Relaxed structures from a DFT study of WCl5 adsorbed on bare CoSi2(111), ending in a Si-Co-Si trilayer

They can include metastable forms and reference structures, such as a clean host or a free molecule. Learned potentials proposed many of the starting structures, and made any amorphous part.

A slab (Cl5Co27Si54W, net moment 1.6 μB), relaxed in r2SCAN+rVV10 with the first 27 atoms held:
87
Lattice="11.2586 0 0 -5.6293 9.7502 0 0 0 29" pbc="T T F"
Si 0 0 5
Si 3.753 0 5
Si 7.506 0 5
Si -1.876 3.25 5
Si 1.876 3.25 5
Si 5.629 3.25 5
Si -3.753 6.5 5
Si 0 6.5 5
Si 3.753 6.5 5
Co 0 2.167 5.766
Co 3.753 2.167 5.766
Co 7.506 2.167 5.766
Co -1.876 5.417 5.766
Co 1.876 5.417 5.766
Co 5.629 5.417 5.766
Co -3.753 8.667 5.766
Co 0 8.667 5.766
Co 3.753 8.667 5.766
Si 1.876 1.083 6.532
Si 5.629 1.083 6.532
Si 9.382 1.083 6.532
Si 0 4.333 6.532
Si 3.753 4.333 6.532
Si 7.506 4.333 6.532
Si -1.876 7.583 6.532
Si 1.876 7.583 6.532
Si 5.629 7.583 6.532
Si 0.008 2.167 8.03
Si 3.735 2.164 8.041
Si 7.515 2.168 8.034
Si 1.871 5.396 8.034
Si 5.631 5.392 8.047
Si -0.018 8.676 8.038
Si 3.775 8.686 8.03
Si -1.867 5.393 8.061
Si -3.751 8.699 8.05
Co 5.625 1.09 8.837
Co 9.402 1.087 8.833
Co -1.883 7.582 8.836
Co 1.873 7.596 8.784
Co 5.645 7.584 8.838
Co 1.863 1.109 8.881
Co 0.024 4.31 8.865
Co 3.738 4.309 8.896
Co 7.507 4.315 8.853
Si 3.743 6.513 9.441
Si 7.512 0.003 9.495
Si 3.75 0.008 9.577
Si -1.863 3.25 9.617
Si 5.636 3.241 9.644
Si -3.739 6.484 9.593
Si 0.001 6.499 9.56
Si 5.628 9.747 9.646
Si 1.871 3.237 9.72
Si 1.915 7.622 11.047
Si 5.615 1.088 11.13
Si 9.398 1.095 11.114
Si 7.512 4.302 11.145
Si 5.686 7.585 11.137
Si 1.842 1.11 11.184
Si 3.743 4.242 11.189
Si 0.018 4.345 11.155
Si -1.855 7.569 11.154
Co 7.507 0.017 11.75
Co 3.805 6.458 11.659
Co -1.899 9.735 11.845
Co -1.843 3.273 11.916
Co -3.712 6.477 11.89
Co 0.033 6.535 11.865
Co 5.624 3.223 11.97
Co 5.597 9.709 11.967
Co 1.844 3.255 12.158
Si 1.933 5.542 12.416
Si 7.539 2.153 12.53
Si 5.667 5.414 12.482
Si 3.693 8.607 12.521
Si 0.022 8.683 12.539
Si -0.09 2.074 12.596
Si 3.783 2.091 12.581
Si -1.835 5.44 12.604
Si -3.76 8.643 12.553
Cl 1.684 4.111 14.411
W 0.867 6.543 14.445
Cl 3.05 7.855 14.602
Cl -1.387 5.565 14.794
Cl -0.1 8.778 14.762
Cl 1.119 6.314 16.759

A slab (Cl5Co27Si54W, net moment 2.1 μB), relaxed in r2SCAN+rVV10 with the first 27 atoms held:
87
Lattice="11.2586 0 0 -5.6293 9.7502 0 0 0 29" pbc="T T F"
Si 0 0 5
Si 3.753 0 5
Si 7.506 0 5
Si -1.876 3.25 5
Si 1.876 3.25 5
Si 5.629 3.25 5
Si -3.753 6.5 5
Si 0 6.5 5
Si 3.753 6.5 5
Co 0 2.167 5.766
Co 3.753 2.167 5.766
Co 7.506 2.167 5.766
Co -1.876 5.417 5.766
Co 1.876 5.417 5.766
Co 5.629 5.417 5.766
Co -3.753 8.667 5.766
Co 0 8.667 5.766
Co 3.753 8.667 5.766
Si 1.876 1.083 6.532
Si 5.629 1.083 6.532
Si 9.382 1.083 6.532
Si 0 4.333 6.532
Si 3.753 4.333 6.532
Si 7.506 4.333 6.532
Si -1.876 7.583 6.532
Si 1.876 7.583 6.532
Si 5.629 7.583 6.532
Si 0.029 2.168 8.046
Si 3.75 2.164 8.034
Si 1.869 5.424 8.027
Si 5.623 5.414 8.05
Si -3.728 8.692 8.048
Si -0.004 8.673 8.025
Si 3.749 8.671 8.03
Si 7.507 2.15 8.054
Si -1.846 5.426 8.053
Co 5.617 1.072 8.845
Co 9.399 1.08 8.832
Co 3.73 4.329 8.836
Co 7.517 4.33 8.834
Co 1.864 7.589 8.807
Co 5.64 7.593 8.823
Co 1.903 1.094 8.91
Co 0.028 4.33 8.867
Co -1.855 7.599 8.86
Si 3.751 6.513 9.537
Si 0.009 0.003 9.635
Si 7.515 0.004 9.586
Si -1.864 3.242 9.587
Si 5.632 3.252 9.579
Si -3.746 6.51 9.556
Si 0.014 6.5 9.644
Si 1.875 3.249 9.689
Si -1.865 9.74 9.686
Si 5.665 1.079 11.115
Si 9.405 1.07 11.122
Si 3.734 4.391 11.095
Si -1.845 7.598 11.149
Si 1.892 7.625 11.063
Si 5.641 7.605 11.113
Si 1.882 1.087 11.196
Si 0.028 4.325 11.158
Si 7.506 4.316 11.15
Co -3.742 6.483 11.832
Co 3.77 6.536 11.808
Co 7.512 0.034 11.883
Co 9.379 3.248 11.876
Co 5.624 3.283 11.898
Co 0.026 0.004 11.955
Co 0.021 6.49 11.957
Co 1.896 3.272 12.084
Co -1.833 9.728 12.07
Si 3.816 2.196 12.361
Si -1.871 5.411 12.524
Si 1.93 5.559 12.532
Si -3.786 8.596 12.534
Si -0.065 2.152 12.558
Si 7.512 2.184 12.614
Si 5.618 5.449 12.579
Si 0.126 8.606 12.555
Si 3.741 8.675 12.553
Cl 4.005 0.777 14.366
Cl 2.469 3.859 14.379
W 4.886 3.14 14.496
Cl 7.171 2.311 14.842
Cl 5.607 5.442 14.826
Cl 4.566 2.918 16.803

A slab (Cl5Co27Si54W, net moment 1.3 μB), relaxed in r2SCAN+rVV10 with the first 27 atoms held:
87
Lattice="11.2586 0 0 -5.6293 9.7502 0 0 0 29" pbc="T T F"
Si 0 0 5
Si 3.753 0 5
Si 7.506 0 5
Si -1.876 3.25 5
Si 1.876 3.25 5
Si 5.629 3.25 5
Si -3.753 6.5 5
Si 0 6.5 5
Si 3.753 6.5 5
Co 0 2.167 5.766
Co 3.753 2.167 5.766
Co 7.506 2.167 5.766
Co -1.876 5.417 5.766
Co 1.876 5.417 5.766
Co 5.629 5.417 5.766
Co -3.753 8.667 5.766
Co 0 8.667 5.766
Co 3.753 8.667 5.766
Si 1.876 1.083 6.532
Si 5.629 1.083 6.532
Si 9.382 1.083 6.532
Si 0 4.333 6.532
Si 3.753 4.333 6.532
Si 7.506 4.333 6.532
Si -1.876 7.583 6.532
Si 1.876 7.583 6.532
Si 5.629 7.583 6.532
Si 0.002 2.16 8.036
Si 7.527 2.153 8.046
Si -1.862 5.423 8.033
Si 1.873 5.428 8.042
Si 5.619 5.438 8.048
Si -3.753 8.682 8.036
Si -0.006 8.657 8.033
Si 3.764 8.668 8.036
Si 3.74 2.154 8.055
Co 5.637 1.073 8.844
Co 0.016 4.33 8.825
Co 7.512 4.344 8.812
Co -1.881 7.579 8.814
Co 1.879 7.592 8.831
Co 1.862 1.09 8.88
Co 9.405 1.063 8.877
Co 3.736 4.33 8.868
Co 5.641 7.605 8.868
Si 5.64 3.249 9.508
Si -1.869 3.254 9.535
Si -3.743 6.504 9.624
Si 0.003 6.504 9.587
Si 3.749 6.515 9.563
Si -1.876 9.738 9.579
Si 1.883 9.743 9.637
Si 1.868 3.25 9.682
Si -5.619 9.745 9.69
Si 5.645 1.042 11.144
Si 7.507 4.332 11.096
Si -0.006 4.375 11.089
Si -1.855 7.57 11.089
Si 1.874 7.6 11.115
Si 9.384 1.044 11.16
Si 1.864 1.105 11.165
Si 3.685 4.319 11.185
Si 5.654 7.606 11.16
Co 3.739 0.006 11.85
Co 5.599 3.245 11.767
Co 9.376 3.245 11.799
Co 3.758 6.487 11.831
Co -3.735 6.471 11.936
Co 0.025 6.504 11.878
Co 1.879 9.745 11.96
Co 0.034 0.001 12.063
Co 1.83 3.276 12.128
Si -0.064 2.241 12.502
Si 7.491 2.193 12.486
Si -1.841 5.425 12.521
Si 5.645 5.395 12.466
Si -3.653 8.591 12.537
Si 3.722 8.614 12.532
Si 3.77 2.149 12.558
Si 1.87 5.476 12.65
Si -0.027 8.646 12.572
Cl 0.227 0.983 14.402
W 1.507 3.234 14.563
Cl 3.848 2.185 14.721
Cl 2.481 5.414 14.884
Cl -0.537 4.2 14.998
Cl 1.693 2.627 16.826

A slab (Cl5Co27Si54W), relaxed in r2SCAN+rVV10 with the first 27 atoms held:
87
Lattice="11.2586 0 0 -5.6293 9.7502 0 0 0 29" pbc="T T F"
Si 0 0 5
Si 3.753 0 5
Si 7.506 0 5
Si -1.876 3.25 5
Si 1.876 3.25 5
Si 5.629 3.25 5
Si -3.753 6.5 5
Si 0 6.5 5
Si 3.753 6.5 5
Co 0 2.167 5.766
Co 3.753 2.167 5.766
Co 7.506 2.167 5.766
Co -1.876 5.417 5.766
Co 1.876 5.417 5.766
Co 5.629 5.417 5.766
Co -3.753 8.667 5.766
Co 0 8.667 5.766
Co 3.753 8.667 5.766
Si 1.876 1.083 6.532
Si 5.629 1.083 6.532
Si 9.382 1.083 6.532
Si 0 4.333 6.532
Si 3.753 4.333 6.532
Si 7.506 4.333 6.532
Si -1.876 7.583 6.532
Si 1.876 7.583 6.532
Si 5.629 7.583 6.532
Si -0.004 2.164 8.023
Si 3.741 2.153 8.04
Si 7.503 2.165 8.026
Si 1.881 5.405 8.043
Si 5.612 5.406 8.047
Si -3.762 8.69 8.047
Si 0.003 8.68 8.041
Si 3.757 8.687 8.022
Si -1.87 5.396 8.052
Co 5.635 1.081 8.849
Co 9.385 1.087 8.824
Co 3.735 4.307 8.847
Co -1.874 7.584 8.845
Co 1.891 7.603 8.828
Co 5.617 7.599 8.841
Co 1.854 1.099 8.877
Co 0.019 4.313 8.88
Co 7.499 4.326 8.85
Si 0.014 6.506 9.484
Si 3.751 6.488 9.535
Si 7.495 6.496 9.531
Si 3.751 0.011 9.569
Si 5.62 3.242 9.612
Si -1.879 3.258 9.625
Si 1.873 9.748 9.607
Si 1.881 3.237 9.692
Si 5.623 9.749 9.65
Si 9.366 1.084 11.007
Si 5.668 1.031 11.141
Si 3.745 4.271 11.121
Si 7.533 4.3 11.146
Si 1.872 7.628 11.118
Si 5.608 7.616 11.123
Si 1.804 1.073 11.165
Si -0.028 4.258 11.178
Si -1.902 7.577 11.171
Co -0.003 6.472 11.721
Co 3.742 6.448 11.807
Co 7.465 6.492 11.793
Co -1.913 9.745 11.832
Co 5.628 3.222 11.919
Co 9.376 3.196 11.934
Co 11.162 0.011 12.02
Co 1.944 9.746 11.953
Co 1.893 3.229 12.073
Si 1.868 5.468 12.381
Si 3.825 2.113 12.485
Si -1.893 5.416 12.513
Si 5.611 5.392 12.451
Si -0.017 8.634 12.521
Si -3.8 8.661 12.486
Si -0.02 2.188 12.738
Si 7.406 2.243 12.694
Si 3.748 8.439 12.681
W 9.284 1.025 13.595
Cl 1.282 2.925 14.347
Cl -1.941 5.514 14.585
Cl -0.014 8.623 14.6
Cl 3.711 8.498 14.877
Cl 9.201 1.903 15.698

A slab (Cl5Co27Si54W, net moment 1 μB), relaxed in rev-vdW-DF2 with the first 27 atoms held:
87
Lattice="11.3464 0 0 -5.6732 9.8263 0 0 0 29.2262" pbc="T T F"
Si 0 0 5.039
Si 3.782 0 5.039
Si 7.564 0 5.039
Si -1.891 3.275 5.039
Si 1.891 3.275 5.039
Si 5.673 3.275 5.039
Si -3.782 6.551 5.039
Si 0 6.551 5.039
Si 3.782 6.551 5.039
Co 0 2.184 5.811
Co 3.782 2.184 5.811
Co 7.565 2.184 5.811
Co -1.891 5.459 5.811
Co 1.891 5.459 5.811
Co 5.673 5.459 5.811
Co -3.782 8.735 5.811
Co 0 8.735 5.811
Co 3.782 8.735 5.811
Si 1.891 1.091 6.583
Si 5.673 1.091 6.583
Si 9.455 1.091 6.583
Si 0 4.367 6.583
Si 3.782 4.367 6.583
Si 7.564 4.367 6.583
Si -1.891 7.642 6.583
Si 1.891 7.642 6.583
Si 5.673 7.642 6.583
Si -0.007 2.201 8.105
Si 3.777 2.177 8.104
Si 7.575 2.176 8.101
Si -1.895 5.454 8.114
Si 1.899 5.465 8.105
Si 5.675 5.467 8.101
Si -3.769 8.715 8.104
Si 0.012 8.734 8.105
Si 3.778 8.729 8.1
Co 1.872 1.076 8.906
Co 5.679 1.094 8.912
Co 9.469 1.086 8.894
Co 0.003 4.396 8.948
Co 3.79 4.363 8.912
Co 7.559 4.359 8.913
Co -1.861 7.625 8.947
Co 1.886 7.636 8.913
Co 5.679 7.65 8.893
Si 3.784 0.004 9.611
Si 1.898 3.268 9.613
Si 9.454 3.268 9.648
Si 7.56 6.546 9.648
Si 5.678 3.273 9.713
Si 3.79 6.553 9.669
Si 1.901 9.825 9.669
Si 5.661 9.814 9.723
Si 0.023 6.559 9.797
Si 1.862 1.067 11.215
Si 5.684 1.12 11.219
Si 9.448 1.083 11.198
Si 3.819 4.351 11.22
Si 7.55 4.351 11.228
Si 5.667 7.628 11.198
Si 1.917 7.653 11.209
Si 0.021 4.432 11.282
Si -1.819 7.616 11.281
Co -1.87 3.296 11.931
Co 1.883 3.269 11.884
Co -3.75 6.55 11.93
Co -1.896 9.812 11.882
Co 7.55 0.004 11.967
Co 3.78 6.528 11.966
Co 5.688 3.278 12.053
Co 5.644 9.803 12.06
Co 0.065 6.584 12.298
Si -0.023 2.162 12.618
Si 3.772 2.173 12.594
Si -3.81 8.718 12.619
Si 7.594 2.174 12.686
Si -1.905 5.447 12.698
Si 1.958 5.423 12.737
Si 5.68 5.484 12.686
Si 3.749 8.712 12.683
Si 0.005 8.806 12.736
W 0.314 6.727 14.73
Cl 1.629 4.664 14.897
Cl -1.903 5.446 14.888
Cl -0.81 8.901 14.895
Cl 2.283 7.865 15.109
Cl -0.06 6.515 17.06

A slab (Cl5Co27Si54W, net moment 0.9 μB), relaxed in vdW-DF2 with the first 27 atoms held:
87
Lattice="11.6053 0 0 -5.8027 10.0505 0 0 0 29.8932" pbc="T T F"
Si 0 0 5.154
Si 3.869 0 5.154
Si 7.737 0 5.154
Si -1.934 3.35 5.154
Si 1.934 3.35 5.154
Si 5.802 3.35 5.154
Si -3.869 6.7 5.154
Si 0 6.7 5.154
Si 3.869 6.7 5.154
Co 0 2.234 5.944
Co 3.869 2.234 5.944
Co 7.737 2.234 5.944
Co -1.934 5.584 5.944
Co 1.934 5.584 5.944
Co 5.802 5.584 5.944
Co -3.869 8.934 5.944
Co 0 8.934 5.944
Co 3.869 8.934 5.944
Si 1.934 1.116 6.733
Si 5.802 1.116 6.733
Si 9.671 1.116 6.733
Si 0 4.466 6.733
Si 3.869 4.466 6.733
Si 7.737 4.466 6.733
Si -1.934 7.817 6.733
Si 1.934 7.817 6.733
Si 5.802 7.817 6.733
Si 0.007 2.246 8.295
Si 3.876 2.231 8.281
Si 7.741 2.228 8.281
Si -1.934 5.596 8.289
Si 1.944 5.594 8.289
Si 5.806 5.617 8.281
Si -3.83 8.91 8.285
Si 3.839 8.908 8.285
Si 0.005 8.958 8.264
Co 1.939 1.094 9.099
Co 5.81 1.132 9.114
Co 9.681 1.092 9.097
Co 3.889 4.483 9.115
Co 7.726 4.483 9.111
Co 5.808 7.841 9.091
Co 0.005 4.49 9.231
Co -1.882 7.803 9.153
Co 1.895 7.802 9.152
Si 1.976 3.328 9.795
Si 9.637 3.326 9.786
Si 3.88 0.004 9.923
Si 7.74 0.003 9.925
Si 5.81 3.358 9.94
Si -3.87 6.72 9.894
Si 3.882 6.723 9.903
Si -5.795 10.048 9.948
Si 0.008 6.713 10.087
Si 1.955 1.113 11.472
Si 9.681 1.111 11.469
Si 5.818 1.176 11.465
Si 3.924 4.486 11.495
Si 7.714 4.485 11.493
Si 5.815 7.832 11.463
Si -1.857 7.855 11.54
Si 1.885 7.856 11.536
Si 0.017 4.627 11.681
Co -1.901 3.39 12.088
Co 1.932 3.391 12.1
Co -3.821 6.736 12.229
Co 3.845 6.736 12.24
Co 0.013 0.003 12.324
Co 3.89 0.034 12.272
Co 7.743 0.035 12.274
Co 5.819 3.399 12.319
Si 0.009 2.221 12.874
Co 0.012 6.762 12.851
Si 3.877 2.252 12.958
Si 7.753 2.252 12.958
Si 5.81 5.657 13.002
Si -3.861 8.955 13.008
Si 3.877 8.956 13.012
Si -1.987 5.59 13.051
Si 2.008 5.595 13.062
Si 0.012 9.059 13.06
Cl -2.027 4.965 15.188
Cl 2.026 4.958 15.197
W 0.006 6.815 15.339
Cl -1.716 8.306 15.851
Cl 1.73 8.3 15.857
Cl -0.003 5.79 17.499

A slab (Cl5Co27Si54W), relaxed in rev-vdW-DF2 with the first 27 atoms held:
87
Lattice="11.3464 0 0 -5.6732 9.8263 0 0 0 29.2262" pbc="T T F"
Si 0 0 5.039
Si 3.782 0 5.039
Si 7.564 0 5.039
Si -1.891 3.275 5.039
Si 1.891 3.275 5.039
Si 5.673 3.275 5.039
Si -3.782 6.551 5.039
Si 0 6.551 5.039
Si 3.782 6.551 5.039
Co 0 2.184 5.811
Co 3.782 2.184 5.811
Co 7.565 2.184 5.811
Co -1.891 5.459 5.811
Co 1.891 5.459 5.811
Co 5.673 5.459 5.811
Co -3.782 8.735 5.811
Co 0 8.735 5.811
Co 3.782 8.735 5.811
Si 1.891 1.091 6.583
Si 5.673 1.091 6.583
Si 9.455 1.091 6.583
Si 0 4.367 6.583
Si 3.782 4.367 6.583
Si 7.564 4.367 6.583
Si -1.891 7.642 6.583
Si 1.891 7.642 6.583
Si 5.673 7.642 6.583
Si -0.003 2.179 8.086
Si 3.768 2.17 8.103
Si 7.561 2.181 8.09
Si -1.884 5.437 8.118
Si 1.901 5.447 8.105
Si 5.652 5.449 8.111
Si 0.004 8.747 8.107
Si -3.792 8.757 8.11
Si 3.788 8.753 8.084
Co 1.868 1.107 8.949
Co 5.678 1.091 8.921
Co 9.458 1.095 8.894
Co 0.026 4.344 8.949
Co 3.763 4.337 8.921
Co 7.554 4.36 8.918
Co -1.888 7.642 8.915
Co 1.911 7.66 8.895
Co 5.659 7.658 8.909
Si 3.783 6.535 9.636
Si 7.551 6.548 9.617
Si 0.017 6.555 9.562
Si 3.779 0.011 9.658
Si -1.892 3.284 9.698
Si 5.662 3.268 9.698
Si 1.888 9.822 9.686
Si 5.667 9.823 9.735
Si 1.899 3.258 9.784
Si 9.437 1.091 11.102
Si 5.713 1.035 11.233
Si 3.776 4.303 11.219
Si 7.59 4.338 11.233
Si 1.889 7.677 11.203
Si 5.655 7.672 11.209
Si 1.819 1.072 11.259
Si -0.017 4.293 11.266
Si -1.918 7.636 11.258
Co -0.005 6.519 11.816
Co 3.774 6.497 11.929
Co 7.523 6.539 11.897
Co -1.927 9.82 11.938
Co 5.678 3.245 12.021
Co 9.452 3.235 12.014
Co 1.952 9.81 12.043
Co 11.253 0.004 12.115
Co 1.907 3.247 12.175
Si 1.882 5.512 12.533
Si 3.861 2.127 12.634
Si 5.658 5.435 12.605
Si -1.909 5.462 12.635
Si -3.828 8.72 12.632
Si -0.019 8.698 12.642
Si 7.47 2.263 12.82
Si 3.779 8.504 12.809
Si -0.029 2.204 12.853
W 9.357 1.022 13.703
Cl 1.295 2.95 14.473
Cl -1.931 5.545 14.724
Cl -0.005 8.684 14.738
Cl 3.736 8.622 15.04
Cl 9.26 1.957 15.793

A slab (Cl5Co27Si54W), relaxed in vdW-DF2 with the first 27 atoms held:
87
Lattice="11.6053 0 0 -5.8027 10.0505 0 0 0 29.8932" pbc="T T F"
Si 0 0 5.154
Si 3.869 0 5.154
Si 7.737 0 5.154
Si -1.934 3.35 5.154
Si 1.934 3.35 5.154
Si 5.802 3.35 5.154
Si -3.869 6.7 5.154
Si 0 6.7 5.154
Si 3.869 6.7 5.154
Co 0 2.234 5.944
Co 3.869 2.234 5.944
Co 7.737 2.234 5.944
Co -1.934 5.584 5.944
Co 1.934 5.584 5.944
Co 5.802 5.584 5.944
Co -3.869 8.934 5.944
Co 0 8.934 5.944
Co 3.869 8.934 5.944
Si 1.934 1.116 6.733
Si 5.802 1.116 6.733
Si 9.671 1.116 6.733
Si 0 4.466 6.733
Si 3.869 4.466 6.733
Si 7.737 4.466 6.733
Si -1.934 7.817 6.733
Si 1.934 7.817 6.733
Si 5.802 7.817 6.733
Si -0.013 2.219 8.27
Si 3.865 2.203 8.291
Si 7.737 2.233 8.268
Si -1.95 5.578 8.302
Si 1.931 5.586 8.301
Si 5.827 5.601 8.291
Si -3.866 8.932 8.284
Si -0.004 8.949 8.302
Si 3.874 8.952 8.27
Co 1.906 1.099 9.138
Co 5.812 1.121 9.137
Co 9.673 1.116 9.088
Co -0.01 4.447 9.14
Co 3.888 4.455 9.076
Co 7.737 4.456 9.137
Co -1.938 7.818 9.118
Co 1.947 7.835 9.141
Co 5.803 7.85 9.139
Si 1.956 3.342 9.762
Si -0.009 6.705 9.771
Si 3.887 6.684 9.762
Si 3.87 0.006 9.866
Si 7.731 0.006 9.946
Si 5.802 3.35 9.921
Si 9.662 3.354 9.946
Si 7.731 6.695 9.867
Si 11.596 0.005 9.994
Si 9.659 1.125 11.319
Si 3.885 4.457 11.443
Si 1.841 1.064 11.53
Si 5.843 1.097 11.518
Si 7.773 4.441 11.517
Si -1.971 7.836 11.527
Si 5.801 7.923 11.53
Si -0.095 4.428 11.56
Si 1.922 7.919 11.561
Co 1.907 3.342 12.077
Co -0.011 6.708 12.077
Co 3.862 6.727 12.078
Co 3.841 0.026 12.19
Co 7.7 6.71 12.192
Co 5.78 3.363 12.302
Co 7.778 0.041 12.351
Co 9.656 3.296 12.353
Co 11.526 0.046 12.466
Si 1.922 5.59 12.709
Si 3.851 2.25 12.862
Si -1.958 5.599 12.95
Si 5.779 5.588 12.864
Si -0.025 8.947 12.949
Si -3.9 8.952 12.994
Si 7.53 2.355 13.235
Si 0.169 2.368 13.32
Si 3.84 8.717 13.322
W 9.603 1.154 13.874
Cl -1.932 5.696 15.07
Cl -0.088 8.888 15.07
Cl 1.025 2.937 15.229
Cl 3.775 7.69 15.231
Cl 9.48 1.22 16.169
